Relaxed surfaces of Zn2SiSe4 (I-42m)

Miller indices refer to the conventional cell with roughly a = 5.7 Å, c = 10.3 Å. A slab's termination, or an adsorbate's site, needn't be the most stable one. Unless it was free, the lattice is the bulk crystal's, which may come from another functional.

A (101) slab (12 Se, 3 Si and 6 Zn atoms), relaxed in r2SCAN+rVV10:
21
Lattice="5.6702 0 0 -2.8351 5.8479 0 0 0 27.4131" pbc="T T F"
Se 4.119 2.702 6.851
Zn -0.269 1.101 8.018
Se 1.454 4.814 8.014
Si 2.903 3.15 8.658
Se 1.548 1.47 9.48
Zn 0.048 5.313 9.962
Se -1.434 3.469 10.495
Se 4.267 0.023 11.923
Zn 2.868 3.966 12.46
Se 1.484 2.039 13.062
Si 2.874 0.35 13.707
Se -1.351 4.509 14.351
Zn 0.033 2.581 14.953
Se 4.267 0.677 15.49
Se 1.401 3.078 16.918
Zn 2.883 1.234 17.451
Se -1.287 5.078 17.933
Si 0.068 3.398 18.755
Se 4.289 1.734 19.399
Zn 2.566 5.447 19.395
Se 1.284 3.846 20.562

A (100) slab (16 Se, 4 Si and 8 Zn atoms), relaxed in r2SCAN+rVV10:
28
Lattice="5.6702 0 0 0 10.2293 0 0 0 25.2322" pbc="T T F"
Se 4.424 1.319 6.884
Se 1.246 8.91 6.884
Si 0 0 8.173
Zn 3.15 2.092 8.687
Zn 2.52 8.137 8.687
Se 1.315 1.091 9.769
Se 4.222 3.987 9.768
Se 1.449 6.242 9.768
Se 4.355 9.138 9.769
Zn 0.012 2.593 11.174
Si 2.835 5.115 11.205
Zn 5.658 7.637 11.174
Se 4.291 1.172 12.642
Se 1.456 3.943 12.59
Se 4.214 6.287 12.59
Se 1.379 9.057 12.642
Si 0 0 14.027
Zn 2.847 2.522 14.058
Zn 2.823 7.707 14.058
Se 1.387 1.128 15.464
Se 4.15 4.023 15.463
Se 1.52 6.206 15.463
Se 4.284 9.102 15.464
Zn 0.315 3.022 16.546
Zn 5.355 7.207 16.546
Si 2.835 5.115 17.059
Se 1.589 3.796 18.348
Se 4.081 6.434 18.348

A (211) slab (20 Se, 5 Si and 10 Zn atoms), relaxed in r2SCAN+rVV10 with the first 12 atoms held:
35
Lattice="6.4989 0 0 -0.922 10.2805 0 0 0 25.9589" pbc="T T F"
Se 2.458 5.697 10.908
Si 4.025 1.342 11.277
Se 1.903 2.115 11.605
Zn 2.327 7.935 11.893
Se -0.015 8.576 12.201
Se 5.886 5.071 12.857
Zn 0.776 0.56 13.123
Se 4.932 1.228 13.369
Si 5.577 7.153 13.739
Se 3.454 7.927 14.066
Zn 4.801 3.466 14.354
Se 2.458 4.107 14.663
Se 2.755 7.392 7.484
Se 1.852 3.771 7.797
Se 0.582 0.109 7.918
Zn 1.552 9.199 8.435
Zn 4.939 8.465 8.713
Si 1.678 5.76 8.765
Se 5.898 6.251 8.798
Zn 0.831 2.172 9.335
Se 4.944 2.735 9.747
Se 3.18 9.54 10.296
Zn 4.8 5.04 10.642
Se 1.866 0.636 15.314
Zn 2.392 6.334 15.613
Se 0.018 7.028 15.812
Si 1.551 2.706 16.259
Se 5.901 3.494 16.545
Zn 0.031 9.238 16.816
Se 4.214 9.897 17.351
Zn 4.415 1.868 17.489
Se 3.327 6.3 17.886
Si 2.797 8.374 18.157
Se 2.402 2.715 18.317
Se 0.987 9.121 19.068
